Relaxed structures from a DFT study of AlHI2 adsorbed on Al-terminated θ-CuAl2(001)

They can include metastable forms and reference structures, such as a clean host or a free molecule. Learned potentials proposed many of the starting structures, and made any amorphous part.

A slab (Al65Cu24HI2), relaxed in rev-vdW-DF2 with the first 48 atoms held:
92
Lattice="12.0884 0 0 0 12.0884 0 0 0 25" pbc="T T F"
Al 3.979 0.957 6
Al 10.023 0.957 6
Al 0.957 2.065 6
Al 7.001 2.065 6
Al 5.088 3.979 6
Al 11.132 3.979 6
Al 2.065 5.088 6
Al 8.11 5.088 6
Al 3.979 7.001 6
Al 10.023 7.001 6
Al 0.957 8.11 6
Al 7.001 8.11 6
Al 5.088 10.023 6
Al 11.132 10.023 6
Al 2.065 11.132 6
Al 8.11 11.132 6
Cu 0 0 7.218
Cu 6.044 0 7.218
Cu 3.022 3.022 7.218
Cu 9.066 3.022 7.218
Cu 0 6.044 7.218
Cu 6.044 6.044 7.218
Cu 3.022 9.066 7.218
Cu 9.066 9.066 7.218
Al 2.065 0.957 8.435
Al 8.11 0.957 8.435
Al 5.088 2.065 8.435
Al 11.132 2.065 8.435
Al 0.957 3.979 8.435
Al 7.001 3.979 8.435
Al 3.979 5.088 8.435
Al 10.023 5.088 8.435
Al 2.065 7.001 8.435
Al 8.11 7.001 8.435
Al 5.088 8.11 8.435
Al 11.132 8.11 8.435
Al 0.957 10.023 8.435
Al 7.001 10.023 8.435
Al 3.979 11.132 8.435
Al 10.023 11.132 8.435
Cu 0 0 9.653
Cu 6.044 0 9.653
Cu 3.022 3.022 9.653
Cu 9.066 3.022 9.653
Cu 0 6.044 9.653
Cu 6.044 6.044 9.653
Cu 3.022 9.066 9.653
Cu 9.066 9.066 9.653
Al 3.978 0.935 10.813
Al 10.011 0.946 10.819
Al 0.948 2.075 10.817
Al 6.992 2.092 10.796
Al 11.142 3.972 10.813
Al 2.091 5.12 10.773
Al 9.979 6.965 10.772
Al 0.939 8.11 10.807
Al 5.104 10.003 10.78
Al 11.135 10.01 10.816
Al 2.077 11.13 10.822
Al 8.107 11.144 10.82
Al 5.108 3.995 10.864
Al 8.074 5.074 10.857
Al 3.996 7.009 10.876
Al 6.979 8.099 10.85
Cu 6.043 0.005 12.111
Cu 3.036 2.97 12.108
Cu 9.098 3.013 12.114
Cu 12.051 6.036 12.102
Cu 2.993 9.047 12.13
Cu 9.04 9.091 12.112
Cu 0 12.083 12.132
Cu 6.011 6.061 12.236
Al 5.215 2.15 13.044
Al 9.94 5.148 13.05
Al 2.138 0.862 13.088
Al 8.105 0.967 13.12
Al 11.216 2.119 13.091
Al 0.975 3.984 13.109
Al 2.031 6.961 13.082
Al 11.108 8.11 13.088
Al 0.88 9.963 13.09
Al 6.882 9.954 13.055
Al 4.004 11.094 13.122
Al 9.96 11.194 13.094
Al 3.776 5.023 13.162
Al 8.189 7.085 13.231
Al 7.163 3.962 13.321
Al 4.966 8.156 13.292
Al 5.958 6.002 14.74
H 4.925 7.444 14.879
I 4.254 4.545 16.137
I 7.832 7.299 16.134

A slab (Al65Cu24HI2), relaxed in rev-vdW-DF2 with the first 48 atoms held:
92
Lattice="12.0884 0 0 0 12.0884 0 0 0 25" pbc="T T F"
Al 3.979 0.957 6
Al 10.023 0.957 6
Al 0.957 2.065 6
Al 7.001 2.065 6
Al 5.088 3.979 6
Al 11.132 3.979 6
Al 2.065 5.088 6
Al 8.11 5.088 6
Al 3.979 7.001 6
Al 10.023 7.001 6
Al 0.957 8.11 6
Al 7.001 8.11 6
Al 5.088 10.023 6
Al 11.132 10.023 6
Al 2.065 11.132 6
Al 8.11 11.132 6
Cu 0 0 7.218
Cu 6.044 0 7.218
Cu 3.022 3.022 7.218
Cu 9.066 3.022 7.218
Cu 0 6.044 7.218
Cu 6.044 6.044 7.218
Cu 3.022 9.066 7.218
Cu 9.066 9.066 7.218
Al 2.065 0.957 8.435
Al 8.11 0.957 8.435
Al 5.088 2.065 8.435
Al 11.132 2.065 8.435
Al 0.957 3.979 8.435
Al 7.001 3.979 8.435
Al 3.979 5.088 8.435
Al 10.023 5.088 8.435
Al 2.065 7.001 8.435
Al 8.11 7.001 8.435
Al 5.088 8.11 8.435
Al 11.132 8.11 8.435
Al 0.957 10.023 8.435
Al 7.001 10.023 8.435
Al 3.979 11.132 8.435
Al 10.023 11.132 8.435
Cu 0 0 9.653
Cu 6.044 0 9.653
Cu 3.022 3.022 9.653
Cu 9.066 3.022 9.653
Cu 0 6.044 9.653
Cu 6.044 6.044 9.653
Cu 3.022 9.066 9.653
Cu 9.066 9.066 9.653
Al 3.951 0.928 10.764
Al 10.004 0.938 10.813
Al 0.939 2.082 10.815
Al 11.136 3.966 10.816
Al 2.075 5.098 10.816
Al 8.112 5.089 10.804
Al 3.96 6.981 10.812
Al 10.004 6.981 10.816
Al 0.95 8.114 10.825
Al 6.988 8.112 10.817
Al 5.103 10.003 10.814
Al 11.139 10.014 10.822
Al 2.066 11.132 10.818
Al 8.12 11.14 10.817
Al 6.985 2.073 10.857
Al 5.094 3.965 10.861
Cu 12.079 0.001 12.126
Cu 3.018 3.041 12.132
Cu 9.063 2.988 12.115
Cu 6.01 6.037 12.117
Cu 12.07 6.043 12.122
Cu 9.064 9.047 12.121
Cu 3.021 9.055 12.127
Cu 6.064 12.082 12.132
Al 6.987 3.962 13.043
Al 2.074 0.924 13.084
Al 11.164 2.102 13.105
Al 0.926 3.97 13.121
Al 9.975 5.092 13.105
Al 2.109 6.929 13.083
Al 8.113 6.952 13.105
Al 5.122 8.137 13.106
Al 11.168 8.146 13.095
Al 0.93 9.997 13.113
Al 6.988 9.987 13.119
Al 3.947 11.138 13.084
Al 9.96 11.167 13.085
Al 8.129 0.94 13.23
Al 4.892 1.868 13.156
Al 3.971 5.096 13.247
H 4.875 1.848 14.916
Al 6.083 3.042 15.253
I 7.813 1.452 16.341
I 4.475 4.787 16.303

A slab (Al65Cu24HI2), relaxed in rev-vdW-DF2 with the first 48 atoms held:
92
Lattice="12.0884 0 0 0 12.0884 0 0 0 25" pbc="T T F"
Al 3.979 0.957 6
Al 10.023 0.957 6
Al 0.957 2.065 6
Al 7.001 2.065 6
Al 5.088 3.979 6
Al 11.132 3.979 6
Al 2.065 5.088 6
Al 8.11 5.088 6
Al 3.979 7.001 6
Al 10.023 7.001 6
Al 0.957 8.11 6
Al 7.001 8.11 6
Al 5.088 10.023 6
Al 11.132 10.023 6
Al 2.065 11.132 6
Al 8.11 11.132 6
Cu 0 0 7.218
Cu 6.044 0 7.218
Cu 3.022 3.022 7.218
Cu 9.066 3.022 7.218
Cu 0 6.044 7.218
Cu 6.044 6.044 7.218
Cu 3.022 9.066 7.218
Cu 9.066 9.066 7.218
Al 2.065 0.957 8.435
Al 8.11 0.957 8.435
Al 5.088 2.065 8.435
Al 11.132 2.065 8.435
Al 0.957 3.979 8.435
Al 7.001 3.979 8.435
Al 3.979 5.088 8.435
Al 10.023 5.088 8.435
Al 2.065 7.001 8.435
Al 8.11 7.001 8.435
Al 5.088 8.11 8.435
Al 11.132 8.11 8.435
Al 0.957 10.023 8.435
Al 7.001 10.023 8.435
Al 3.979 11.132 8.435
Al 10.023 11.132 8.435
Cu 0 0 9.653
Cu 6.044 0 9.653
Cu 3.022 3.022 9.653
Cu 9.066 3.022 9.653
Cu 0 6.044 9.653
Cu 6.044 6.044 9.653
Cu 3.022 9.066 9.653
Cu 9.066 9.066 9.653
Al 10.002 0.949 10.819
Al 4.024 1.001 10.841
Al 0.943 2.088 10.799
Al 11.133 3.964 10.808
Al 8.065 5.042 10.842
Al 2.084 5.094 10.816
Al 3.972 6.983 10.816
Al 9.987 6.96 10.799
Al 0.958 8.109 10.837
Al 6.977 8.123 10.799
Al 5.102 10.021 10.809
Al 11.145 10.01 10.816
Al 2.106 11.167 10.799
Al 8.117 11.152 10.819
Al 6.985 2.081 10.923
Al 5.101 3.965 10.922
Cu 0.013 0.001 12.113
Cu 6.07 0.022 12.142
Cu 3.033 3.038 12.123
Cu 9.044 2.997 12.142
Cu 6.028 6.033 12.123
Cu 12.086 6.042 12.124
Cu 3.024 9.069 12.124
Cu 9.065 9.053 12.113
Al 9.958 11.196 13.041
Al 2.065 0.938 13.091
Al 11.159 2.084 13.114
Al 0.935 3.955 13.113
Al 10.021 5.109 13.099
Al 2.171 6.895 13.066
Al 8.127 7.002 13.091
Al 5.111 8.131 13.114
Al 11.163 8.142 13.091
Al 0.925 9.991 13.092
Al 6.982 9.996 13.115
Al 3.958 11.133 13.1
Al 8.106 0.959 13.327
Al 4.027 5.039 13.324
Al 4.776 1.738 13.441
Al 7.33 4.292 13.444
H 4.456 4.61 14.884
Al 5.716 3.35 15.273
I 7.843 1.223 15.943
I 5.281 3.78 17.734

A slab (Al65Cu24HI2), relaxed in rev-vdW-DF2 with the first 48 atoms held:
92
Lattice="12.0884 0 0 0 12.0884 0 0 0 25" pbc="T T F"
Al 3.979 0.957 6
Al 10.023 0.957 6
Al 0.957 2.065 6
Al 7.001 2.065 6
Al 5.088 3.979 6
Al 11.132 3.979 6
Al 2.065 5.088 6
Al 8.11 5.088 6
Al 3.979 7.001 6
Al 10.023 7.001 6
Al 0.957 8.11 6
Al 7.001 8.11 6
Al 5.088 10.023 6
Al 11.132 10.023 6
Al 2.065 11.132 6
Al 8.11 11.132 6
Cu 0 0 7.218
Cu 6.044 0 7.218
Cu 3.022 3.022 7.218
Cu 9.066 3.022 7.218
Cu 0 6.044 7.218
Cu 6.044 6.044 7.218
Cu 3.022 9.066 7.218
Cu 9.066 9.066 7.218
Al 2.065 0.957 8.435
Al 8.11 0.957 8.435
Al 5.088 2.065 8.435
Al 11.132 2.065 8.435
Al 0.957 3.979 8.435
Al 7.001 3.979 8.435
Al 3.979 5.088 8.435
Al 10.023 5.088 8.435
Al 2.065 7.001 8.435
Al 8.11 7.001 8.435
Al 5.088 8.11 8.435
Al 11.132 8.11 8.435
Al 0.957 10.023 8.435
Al 7.001 10.023 8.435
Al 3.979 11.132 8.435
Al 10.023 11.132 8.435
Cu 0 0 9.653
Cu 6.044 0 9.653
Cu 3.022 3.022 9.653
Cu 9.066 3.022 9.653
Cu 0 6.044 9.653
Cu 6.044 6.044 9.653
Cu 3.022 9.066 9.653
Cu 9.066 9.066 9.653
Al 10.013 0.947 10.817
Al 3.979 0.957 10.817
Al 0.941 2.084 10.815
Al 6.995 2.074 10.823
Al 5.096 3.973 10.824
Al 11.145 3.975 10.816
Al 2.084 5.107 10.813
Al 8.128 5.106 10.815
Al 3.97 6.99 10.817
Al 10.02 6.998 10.804
Al 6.997 8.122 10.817
Al 5.107 10.007 10.814
Al 2.094 11.16 10.762
Al 8.129 11.15 10.813
Al 0.951 8.124 10.858
Al 11.146 10.017 10.858
Cu 6.054 0.001 12.126
Cu 12.069 0.005 12.133
Cu 3.023 3.032 12.127
Cu 9.069 3.04 12.121
Cu 0.034 6.049 12.116
Cu 6.063 6.045 12.121
Cu 3.029 9.047 12.132
Cu 9.07 9.1 12.116
Al 11.152 8.13 13.037
Al 2.099 0.949 13.084
Al 8.176 0.918 13.083
Al 5.116 2.093 13.112
Al 11.144 2.1 13.119
Al 0.923 3.949 13.105
Al 6.967 3.944 13.096
Al 10.019 5.135 13.105
Al 3.939 5.155 13.083
Al 8.158 6.995 13.105
Al 5.122 8.12 13.119
Al 6.97 9.988 13.105
Al 3.973 11.164 13.084
Al 2.078 6.988 13.24
Al 1.158 10.223 13.157
Al 10.008 11.144 13.238
H 1.175 10.238 14.918
Al 12.061 9.04 15.25
I 1.568 7.296 16.315
I 10.32 10.628 16.326

A slab (Al65Cu24HI2), relaxed in rev-vdW-DF2 with the first 48 atoms held:
92
Lattice="12.0884 0 0 0 12.0884 0 0 0 25" pbc="T T F"
Al 3.979 0.957 6
Al 10.023 0.957 6
Al 0.957 2.065 6
Al 7.001 2.065 6
Al 5.088 3.979 6
Al 11.132 3.979 6
Al 2.065 5.088 6
Al 8.11 5.088 6
Al 3.979 7.001 6
Al 10.023 7.001 6
Al 0.957 8.11 6
Al 7.001 8.11 6
Al 5.088 10.023 6
Al 11.132 10.023 6
Al 2.065 11.132 6
Al 8.11 11.132 6
Cu 0 0 7.218
Cu 6.044 0 7.218
Cu 3.022 3.022 7.218
Cu 9.066 3.022 7.218
Cu 0 6.044 7.218
Cu 6.044 6.044 7.218
Cu 3.022 9.066 7.218
Cu 9.066 9.066 7.218
Al 2.065 0.957 8.435
Al 8.11 0.957 8.435
Al 5.088 2.065 8.435
Al 11.132 2.065 8.435
Al 0.957 3.979 8.435
Al 7.001 3.979 8.435
Al 3.979 5.088 8.435
Al 10.023 5.088 8.435
Al 2.065 7.001 8.435
Al 8.11 7.001 8.435
Al 5.088 8.11 8.435
Al 11.132 8.11 8.435
Al 0.957 10.023 8.435
Al 7.001 10.023 8.435
Al 3.979 11.132 8.435
Al 10.023 11.132 8.435
Cu 0 0 9.653
Cu 6.044 0 9.653
Cu 3.022 3.022 9.653
Cu 9.066 3.022 9.653
Cu 0 6.044 9.653
Cu 6.044 6.044 9.653
Cu 3.022 9.066 9.653
Cu 9.066 9.066 9.653
Al 3.971 0.951 10.824
Al 10.009 0.954 10.817
Al 0.938 2.084 10.816
Al 6.983 2.085 10.812
Al 5.097 3.968 10.816
Al 11.134 3.976 10.804
Al 2.07 5.101 10.816
Al 3.961 6.985 10.815
Al 0.938 8.128 10.813
Al 6.974 8.137 10.764
Al 5.089 10.022 10.816
Al 11.142 10.014 10.818
Al 2.072 11.14 10.823
Al 8.125 11.151 10.815
Al 8.115 5.101 10.859
Al 10.007 6.994 10.855
Cu 6.044 0.01 12.127
Cu 12.086 0.018 12.122
Cu 3.005 3.023 12.121
Cu 9.033 3.029 12.117
Cu 6.04 6.026 12.133
Cu 12.084 6.077 12.115
Cu 3.013 9.066 12.127
Cu 9.085 9.072 12.131
Al 10.004 5.108 13.039
Al 2.102 0.919 13.095
Al 8.143 0.929 13.106
Al 5.131 2.135 13.082
Al 11.137 2.114 13.104
Al 0.91 3.974 13.104
Al 3.947 5.096 13.121
Al 2.097 6.964 13.104
Al 5.096 8.144 13.084
Al 0.892 9.985 13.085
Al 6.969 10.017 13.086
Al 3.953 11.157 13.113
Al 10.009 11.167 13.119
Al 6.991 3.969 13.246
Al 7.908 7.204 13.161
Al 11.148 8.123 13.23
H 7.894 7.222 14.923
Al 9.1 6.024 15.252
I 7.493 4.276 16.301
I 10.837 7.593 16.349
